Relaxed structures from a DFT study of Re on W's site beside a vacancy of Se in free-standing monolayer 2H-WSe2

They can include metastable forms and reference structures, such as a clean host or a free molecule. Learned potentials proposed many of the starting structures, and made any amorphous part.

A slab (ReSe71W35, charge -1), relaxed in HSE06:
107
Lattice="19.7233 0 0 -9.8616 17.0809 0 0 0 19" pbc="T T F"
Se 0 1.827 7.725
Se -8.189 16.099 7.811
Se 8.19 16.099 7.812
Se 3.236 1.928 7.9
Se 6.561 1.905 7.935
Se 13.162 1.905 7.935
Se 16.487 1.928 7.9
Se -1.65 4.738 7.859
Se 1.65 4.737 7.86
Se 4.927 4.74 7.934
Se 14.796 4.74 7.934
Se -3.29 7.582 7.927
Se 0 7.619 7.889
Se 3.289 7.581 7.927
Se 6.572 7.581 7.949
Se 13.15 7.581 7.948
Se -4.93 10.43 7.935
Se -1.646 10.448 7.924
Se 1.646 10.447 7.924
Se 4.93 10.429 7.935
Se 8.214 10.422 7.934
Se 11.508 10.422 7.934
Se -6.565 13.27 7.905
Se -3.284 13.288 7.925
Se 0 13.295 7.932
Se 3.284 13.288 7.925
Se 6.565 13.27 7.905
Se 9.862 13.26 7.886
Se -4.926 16.138 7.901
Se -1.643 16.142 7.939
Se 1.643 16.142 7.939
Se 4.926 16.139 7.901
Se 9.861 1.905 7.957
Se 8.215 4.74 7.96
Se 11.508 4.74 7.96
Se 9.861 7.579 7.956
Re 9.863 17.048 9.351
W -1.432 2.868 9.481
W 1.432 2.867 9.482
W 0 5.697 9.519
W -8.226 14.252 9.527
W 8.226 14.252 9.527
W -6.619 17.076 9.518
W 6.619 17.077 9.518
W 6.556 0.005 9.588
W 9.862 0.002 9.606
W 13.167 0.005 9.587
W 4.895 2.846 9.578
W 8.202 2.839 9.614
W 11.521 2.839 9.614
W 14.828 2.846 9.577
W -3.261 5.669 9.575
W 3.261 5.668 9.575
W 6.559 5.687 9.61
W 9.861 5.686 9.621
W 13.164 5.687 9.61
W -4.923 8.533 9.599
W -1.639 8.54 9.574
W 1.639 8.54 9.574
W 4.922 8.532 9.599
W 8.214 8.535 9.609
W 11.508 8.535 9.609
W -6.577 11.39 9.587
W -3.289 11.392 9.589
W 0 11.392 9.586
W 3.289 11.392 9.589
W 6.576 11.391 9.587
W 9.862 11.387 9.579
W -4.939 14.243 9.57
W -1.648 14.239 9.593
W 1.648 14.239 9.593
W 4.939 14.243 9.57
Se -8.318 16.226 11.127
Se 8.319 16.226 11.126
Se 3.112 1.912 11.155
Se 16.611 1.913 11.154
Se -1.553 4.681 11.213
Se 1.552 4.68 11.213
Se -3.262 7.566 11.242
Se 0 7.568 11.217
Se 3.262 7.565 11.242
Se -1.643 10.434 11.243
Se 1.643 10.434 11.243
Se -6.601 13.319 11.223
Se -3.304 13.296 11.244
Se 3.304 13.296 11.244
Se 6.601 13.319 11.223
Se 9.862 13.319 11.205
Se -4.988 16.153 11.215
Se 4.988 16.153 11.215
Se 6.524 1.892 11.258
Se 9.862 1.895 11.27
Se 13.199 1.892 11.258
Se 4.889 4.724 11.252
Se 8.204 4.737 11.275
Se 11.519 4.737 11.274
Se 14.833 4.724 11.251
Se 6.561 7.588 11.268
Se 9.861 7.591 11.273
Se 13.162 7.588 11.268
Se -4.931 10.442 11.251
Se 4.93 10.442 11.251
Se 8.22 10.451 11.253
Se 11.503 10.451 11.253
Se 0 13.288 11.251
Se -1.661 16.136 11.255
Se 1.661 16.136 11.255

A slab (ReSe71W35, charge -2, net moment 1 μB), relaxed in r2SCAN+rVV10:
107
Lattice="19.7951 0 0 -9.8975 17.143 0 0 0 19" pbc="T T F"
Se -0.019 1.85 7.735
Se 16.459 1.927 7.831
Se -1.664 4.746 7.849
Se 1.651 4.744 7.846
Se -8.185 16.133 7.764
Se 3.271 1.905 7.866
Se 6.587 1.907 7.909
Se 9.889 1.91 7.931
Se 13.184 1.914 7.913
Se 4.94 4.757 7.914
Se 8.24 4.764 7.939
Se 11.538 4.767 7.937
Se 14.829 4.771 7.906
Se -3.301 7.611 7.913
Se -0.002 7.618 7.892
Se 3.298 7.61 7.919
Se 6.594 7.619 7.937
Se 9.892 7.623 7.944
Se 13.19 7.625 7.936
Se -4.945 10.468 7.928
Se -1.646 10.474 7.916
Se 1.655 10.473 7.917
Se 4.955 10.479 7.93
Se 8.248 10.483 7.935
Se 11.547 10.48 7.929
Se -6.583 13.319 7.906
Se -3.285 13.322 7.91
Se 0.007 13.329 7.919
Se 3.301 13.332 7.918
Se 9.901 13.342 7.895
Se 6.608 13.352 7.903
Se -4.92 16.18 7.879
Se -1.637 16.187 7.915
Se 1.647 16.193 7.916
Se 4.933 16.188 7.869
Se 8.276 16.244 7.869
Re 0.193 0.008 9.387
W -1.604 2.791 9.427
W 16.456 0.062 9.506
W 1.498 2.825 9.463
W 0.006 5.68 9.519
W -8.237 14.329 9.536
W 8.268 14.338 9.534
W -6.631 17.097 9.497
W 9.899 -0.001 9.586
W 4.915 2.844 9.555
W 8.229 2.852 9.592
W 11.544 2.857 9.593
W 14.857 2.865 9.555
W -3.286 5.689 9.554
W 3.27 5.682 9.562
W 6.58 5.709 9.594
W 9.891 5.715 9.604
W 13.196 5.717 9.592
W -4.94 8.563 9.592
W -1.645 8.563 9.57
W 1.64 8.561 9.572
W 4.941 8.569 9.593
W 8.24 8.578 9.602
W 11.544 8.582 9.602
W -6.595 11.431 9.587
W -3.292 11.427 9.584
W 0.006 11.422 9.581
W 3.3 11.429 9.585
W 6.603 11.456 9.587
W 9.903 11.452 9.583
W -4.934 14.289 9.561
W -1.646 14.282 9.579
W 1.654 14.289 9.58
W 4.958 14.305 9.564
W -3.297 17.139 9.566
W 3.311 17.138 9.567
Se 8.368 16.381 11.076
Se 3.156 1.885 11.15
Se 6.552 1.895 11.237
Se 13.222 1.901 11.236
Se 16.592 1.925 11.183
Se -1.592 4.639 11.165
Se 1.577 4.656 11.198
Se 4.906 4.732 11.233
Se 14.869 4.752 11.232
Se -3.275 7.582 11.237
Se -0.004 7.567 11.213
Se 3.274 7.586 11.238
Se -4.941 10.476 11.25
Se -1.643 10.462 11.243
Se 1.651 10.462 11.244
Se 4.953 10.487 11.25
Se -3.3 13.337 11.242
Se 0.006 13.331 11.243
Se 3.315 13.345 11.238
Se -6.604 13.367 11.223
Se 6.633 13.398 11.226
Se 9.9 13.398 11.213
Se -4.977 16.206 11.201
Se -1.655 16.189 11.242
Se 1.664 16.196 11.242
Se 4.984 16.214 11.219
Se -8.271 16.274 11.198
Se 9.889 1.902 11.252
Se 8.229 4.755 11.259
Se 11.551 4.759 11.26
Se 6.583 7.615 11.26
Se 9.892 7.626 11.265
Se 13.203 7.621 11.258
Se 8.25 10.504 11.251
Se 11.546 10.5 11.256

A slab (ReSe71W35, charge -2, net moment 3 μB), relaxed in r2SCAN+rVV10:
107
Lattice="19.7951 0 0 -9.8975 17.143 0 0 0 19" pbc="T T F"
Se 0.002 1.882 7.725
Se 3.313 1.915 7.844
Se 16.485 1.916 7.845
Se 6.603 1.911 7.917
Se 9.899 1.91 7.938
Se 13.195 1.911 7.917
Se -1.656 4.75 7.855
Se 1.659 4.752 7.854
Se 4.955 4.767 7.917
Se 8.251 4.765 7.947
Se 11.546 4.764 7.947
Se 14.842 4.766 7.917
Se -3.299 7.613 7.921
Se 0.001 7.62 7.902
Se 3.302 7.614 7.921
Se 6.601 7.624 7.946
Se 9.899 7.625 7.949
Se 13.196 7.623 7.946
Se -4.952 10.476 7.943
Se -1.65 10.474 7.931
Se 1.652 10.475 7.931
Se 4.954 10.477 7.944
Se 8.249 10.48 7.945
Se 11.548 10.48 7.944
Se -6.595 13.337 7.911
Se -3.294 13.33 7.927
Se 0.001 13.332 7.929
Se 3.296 13.33 7.928
Se 6.597 13.338 7.912
Se 9.898 13.337 7.909
Se -8.249 16.192 7.853
Se -4.936 16.189 7.897
Se -1.644 16.191 7.929
Se 1.647 16.191 7.929
Se 4.938 16.189 7.897
Se 8.251 16.193 7.853
Re 0.001 0.082 9.421
W -1.572 2.793 9.443
W 1.576 2.794 9.442
W 3.288 0.026 9.517
W 16.509 0.027 9.518
W 0.002 5.681 9.526
W 6.593 0.009 9.577
W 9.899 0.005 9.595
W 13.205 0.009 9.577
W 8.24 2.85 9.599
W 11.557 2.849 9.599
W 4.929 2.852 9.56
W 14.869 2.852 9.561
W -3.279 5.691 9.562
W 3.282 5.691 9.562
W 6.592 5.714 9.599
W 9.898 5.722 9.611
W 13.205 5.713 9.599
W -4.936 8.562 9.6
W -1.644 8.556 9.58
W 1.646 8.556 9.58
W 4.939 8.563 9.6
W 8.251 8.576 9.61
W 11.547 8.576 9.61
W -3.296 11.431 9.595
W 0.001 11.429 9.593
W 3.298 11.432 9.596
W -6.601 11.454 9.597
W 6.603 11.454 9.598
W 9.899 11.451 9.595
W -8.251 14.313 9.552
W -4.953 14.292 9.576
W -1.647 14.284 9.591
W 1.65 14.284 9.591
W 4.955 14.293 9.576
W 8.253 14.314 9.552
Se -8.322 16.317 11.147
Se 8.324 16.318 11.147
Se 3.189 1.909 11.181
Se 6.563 1.904 11.245
Se 13.235 1.904 11.246
Se 16.609 1.91 11.181
Se -1.591 4.644 11.174
Se 1.594 4.644 11.175
Se 4.919 4.744 11.236
Se 14.878 4.744 11.236
Se -3.275 7.582 11.245
Se 0.001 7.566 11.221
Se 3.277 7.583 11.245
Se -1.647 10.46 11.25
Se 1.648 10.461 11.25
Se -3.307 13.343 11.249
Se -6.615 13.38 11.243
Se 6.618 13.38 11.244
Se 9.898 13.388 11.231
Se -4.986 16.216 11.214
Se -1.661 16.195 11.248
Se 1.663 16.195 11.248
Se 4.988 16.216 11.215
Se 9.899 1.904 11.261
Se 8.239 4.756 11.263
Se 11.558 4.756 11.263
Se 6.59 7.617 11.265
Se 9.899 7.626 11.275
Se 13.208 7.617 11.264
Se -4.949 10.481 11.255
Se 4.951 10.481 11.255
Se 8.25 10.497 11.261
Se 11.548 10.497 11.261
Se 0.001 13.333 11.256
Se 3.309 13.343 11.25

A slab (ReSe71W35, charge +1), relaxed in rev-vdW-DF2:
107
Lattice="19.8263 0 0 -9.9132 17.1701 0 0 0 19" pbc="T T F"
Se 0 1.898 7.703
Se 3.289 1.933 7.847
Se 16.537 1.933 7.847
Se 6.606 1.917 7.907
Se 9.913 1.915 7.922
Se 13.221 1.917 7.908
Se -1.666 4.741 7.853
Se 1.666 4.741 7.854
Se 4.962 4.772 7.904
Se 8.263 4.773 7.927
Se 11.563 4.773 7.927
Se 14.864 4.772 7.904
Se -3.31 7.623 7.909
Se 0 7.625 7.892
Se 3.31 7.623 7.909
Se 6.612 7.632 7.927
Se 9.913 7.633 7.933
Se 13.214 7.632 7.927
Se -4.963 10.491 7.924
Se -1.655 10.489 7.913
Se 1.655 10.489 7.913
Se 4.963 10.491 7.923
Se 8.263 10.492 7.926
Se 11.564 10.492 7.926
Se -6.617 13.357 7.906
Se -3.307 13.353 7.911
Se 0 13.355 7.914
Se 3.307 13.353 7.911
Se 6.616 13.357 7.905
Se 9.913 13.352 7.901
Se -8.297 16.229 7.858
Se -4.957 16.218 7.887
Se -1.653 16.221 7.912
Se 1.653 16.221 7.912
Se 4.957 16.218 7.887
Se 8.298 16.228 7.859
W 3.261 0.019 9.529
W 16.565 0.02 9.529
Re 0.001 0.135 9.461
W -1.547 2.788 9.471
W 1.547 2.787 9.472
W 0 5.672 9.533
W 6.593 0.009 9.583
W 9.913 0.004 9.596
W 13.234 0.009 9.583
W 4.927 2.861 9.575
W 8.252 2.862 9.602
W 11.574 2.862 9.602
W 14.899 2.861 9.575
W 3.292 5.696 9.575
W 6.602 5.72 9.603
W 9.913 5.724 9.613
W 13.224 5.719 9.604
W 16.535 5.696 9.575
W -4.953 8.578 9.603
W -1.651 8.567 9.585
W 1.651 8.568 9.585
W 4.953 8.578 9.603
W 8.261 8.587 9.613
W 11.565 8.588 9.613
W -3.307 11.447 9.597
W 0 11.442 9.593
W 3.307 11.446 9.597
W -6.616 11.459 9.602
W 6.616 11.46 9.602
W 9.914 11.459 9.602
W -8.277 14.344 9.57
W -4.968 14.319 9.582
W -1.657 14.312 9.592
W 1.657 14.312 9.592
W 4.969 14.319 9.581
W 8.277 14.343 9.57
Se 3.19 1.907 11.206
Se 16.636 1.907 11.206
Se -1.598 4.657 11.202
Se 1.598 4.657 11.202
Se 0 7.575 11.244
Se -5.004 16.242 11.242
Se 5.005 16.242 11.242
Se -8.341 16.338 11.19
Se 8.341 16.337 11.189
Se 6.574 1.908 11.268
Se 9.913 1.908 11.281
Se 13.252 1.908 11.268
Se 4.933 4.755 11.27
Se 8.253 4.765 11.289
Se 11.573 4.765 11.289
Se 14.894 4.755 11.27
Se -3.287 7.6 11.269
Se 3.287 7.6 11.269
Se 6.601 7.627 11.289
Se 9.913 7.633 11.297
Se 13.225 7.627 11.289
Se -4.958 10.496 11.28
Se -1.651 10.478 11.27
Se 1.651 10.478 11.271
Se 4.958 10.496 11.28
Se 8.262 10.506 11.288
Se 11.564 10.506 11.289
Se -6.628 13.393 11.266
Se -3.316 13.364 11.27
Se 0 13.355 11.272
Se 3.316 13.364 11.27
Se 6.628 13.393 11.266
Se 9.913 13.392 11.265
Se -1.666 16.223 11.269
Se 1.666 16.223 11.269

A slab (ReSe71W35, net moment 1 μB), relaxed in rev-vdW-DF2:
107
Lattice="19.8263 0 0 -9.9132 17.1701 0 0 0 19" pbc="T T F"
Se -0.001 1.865 7.706
Se -1.661 4.749 7.849
Se 1.66 4.749 7.849
Se -8.262 16.206 7.821
Se 8.262 16.206 7.822
Se 3.275 1.934 7.864
Se 6.601 1.916 7.91
Se 9.914 1.915 7.93
Se 13.225 1.916 7.912
Se 16.551 1.934 7.865
Se 4.958 4.769 7.908
Se 8.26 4.769 7.933
Se 11.566 4.769 7.934
Se 14.869 4.769 7.91
Se -3.307 7.622 7.908
Se 0 7.639 7.883
Se 3.307 7.623 7.908
Se 6.609 7.628 7.928
Se 9.913 7.626 7.934
Se 13.217 7.627 7.928
Se -4.959 10.488 7.919
Se -1.655 10.495 7.909
Se 1.655 10.495 7.91
Se 4.959 10.488 7.92
Se 8.26 10.486 7.92
Se 11.566 10.485 7.92
Se -6.608 13.349 7.895
Se 6.607 13.35 7.897
Se 9.913 13.343 7.884
Se -3.304 13.355 7.908
Se 0 13.359 7.913
Se 3.304 13.356 7.91
Se -4.955 16.221 7.884
Se -1.651 16.224 7.915
Se 1.652 16.224 7.916
Se 4.955 16.221 7.887
Re 0.001 0.044 9.407
W 3.264 0.013 9.524
W 16.563 0.013 9.526
W -1.498 2.831 9.479
W 1.498 2.83 9.479
W 0 5.697 9.53
W -8.273 14.336 9.548
W 8.273 14.336 9.549
W 6.593 0.007 9.584
W 9.913 0.003 9.601
W 13.234 0.007 9.586
W 4.925 2.861 9.575
W 8.248 2.858 9.608
W 11.578 2.858 9.609
W 14.901 2.861 9.577
W -3.284 5.697 9.575
W 3.283 5.697 9.575
W 6.598 5.719 9.606
W 9.913 5.72 9.616
W 13.228 5.719 9.607
W -4.95 8.578 9.601
W -1.649 8.575 9.58
W 1.649 8.576 9.58
W 4.95 8.578 9.601
W 8.259 8.585 9.611
W 11.567 8.585 9.61
W -3.306 11.449 9.592
W 0 11.446 9.59
W 3.306 11.449 9.594
W -6.613 11.456 9.594
W 6.613 11.456 9.595
W 9.913 11.454 9.59
W -4.967 14.319 9.575
W -1.656 14.313 9.592
W 1.656 14.313 9.593
W 4.967 14.319 9.577
Se 3.163 1.917 11.193
Se 16.664 1.918 11.195
Se -1.581 4.68 11.218
Se 1.581 4.679 11.218
Se 0 7.591 11.241
Se 9.914 13.392 11.244
Se -5.007 16.24 11.238
Se 5.008 16.241 11.24
Se -8.348 16.325 11.168
Se 8.349 16.325 11.169
Se 6.567 1.905 11.272
Se 9.913 1.907 11.285
Se 13.259 1.906 11.274
Se 4.924 4.753 11.269
Se 8.25 4.764 11.291
Se 11.576 4.764 11.291
Se 14.902 4.753 11.27
Se -3.283 7.603 11.265
Se 3.283 7.602 11.265
Se 6.598 7.628 11.288
Se 9.913 7.633 11.294
Se 13.228 7.628 11.288
Se -4.957 10.497 11.275
Se -1.651 10.483 11.266
Se 1.651 10.483 11.267
Se 4.957 10.496 11.276
Se 8.263 10.507 11.28
Se 11.564 10.507 11.28
Se -6.632 13.391 11.253
Se -3.318 13.365 11.266
Se 0 13.356 11.271
Se 3.318 13.365 11.268
Se 6.633 13.391 11.255
Se -1.668 16.222 11.272
Se 1.667 16.222 11.273

A slab (ReSe71W35, charge -1), relaxed in rev-vdW-DF2:
107
Lattice="19.8263 0 0 -9.9132 17.1701 0 0 0 19" pbc="T T F"
Se -0.001 1.84 7.703
Se -1.656 4.768 7.847
Se 1.656 4.766 7.849
Se -8.24 16.182 7.796
Se 8.243 16.184 7.799
Se 3.248 1.94 7.888
Se 6.594 1.914 7.916
Se 9.913 1.915 7.938
Se 13.231 1.914 7.915
Se 16.575 1.94 7.886
Se 4.949 4.765 7.919
Se 8.256 4.765 7.944
Se 11.569 4.765 7.943
Se 14.876 4.765 7.918
Se -3.305 7.625 7.912
Se 3.305 7.624 7.912
Se 6.606 7.622 7.934
Se 9.913 7.619 7.941
Se 13.22 7.622 7.933
Se 0 7.659 7.877
Se -4.956 10.486 7.921
Se -1.655 10.503 7.91
Se 1.655 10.503 7.91
Se 4.957 10.486 7.922
Se 8.258 10.477 7.921
Se 11.569 10.477 7.921
Se -6.602 13.341 7.891
Se 6.602 13.341 7.891
Se 9.914 13.329 7.873
Se -3.302 13.358 7.909
Se 0 13.365 7.916
Se 3.303 13.358 7.909
Se -4.955 16.224 7.884
Se -1.652 16.226 7.921
Se 1.652 16.226 7.921
Se 4.955 16.224 7.884
Re 9.918 17.151 9.362
W -1.435 2.886 9.49
W 1.429 2.885 9.493
W 0 5.73 9.53
W -8.271 14.327 9.535
W 8.271 14.326 9.535
W -6.66 17.162 9.519
W 6.659 17.165 9.52
W 6.59 0.005 9.589
W 9.913 0.002 9.607
W 13.236 0.005 9.589
W 4.92 2.857 9.58
W 8.243 2.852 9.616
W 11.582 2.852 9.616
W 14.905 2.857 9.579
W -3.276 5.703 9.579
W 3.275 5.703 9.581
W 6.592 5.716 9.614
W 9.913 5.715 9.624
W 13.234 5.716 9.613
W -4.948 8.578 9.604
W -1.648 8.586 9.581
W 1.648 8.587 9.581
W 4.947 8.578 9.605
W 8.257 8.58 9.614
W 11.57 8.58 9.614
W 9.914 11.446 9.587
W -6.611 11.452 9.594
W -3.306 11.453 9.594
W 0 11.453 9.591
W 3.306 11.453 9.594
W 6.612 11.452 9.594
W -4.966 14.319 9.574
W -1.657 14.315 9.595
W 1.657 14.315 9.595
W 4.966 14.319 9.574
Se 3.125 1.922 11.176
Se 16.699 1.924 11.176
Se -1.565 4.708 11.242
Se 1.563 4.708 11.243
Se 0 7.611 11.246
Se -6.635 13.391 11.249
Se 6.635 13.391 11.249
Se 9.913 13.388 11.232
Se -5.015 16.24 11.237
Se 5.016 16.24 11.237
Se -8.36 16.313 11.158
Se 8.363 16.314 11.155
Se 6.558 1.901 11.281
Se 9.913 1.905 11.291
Se 13.268 1.901 11.28
Se 4.913 4.747 11.273
Se 14.912 4.748 11.272
Se 8.246 4.76 11.296
Se 11.58 4.76 11.296
Se -3.279 7.608 11.268
Se 3.279 7.608 11.269
Se 6.595 7.627 11.292
Se 9.913 7.63 11.297
Se 13.232 7.626 11.291
Se -4.956 10.498 11.276
Se -1.652 10.491 11.268
Se 1.652 10.492 11.268
Se 4.957 10.499 11.276
Se 8.262 10.505 11.279
Se 11.565 10.505 11.279
Se -3.321 13.368 11.268
Se 0 13.36 11.273
Se 3.321 13.369 11.268
Se -1.67 16.222 11.277
Se 1.669 16.222 11.277
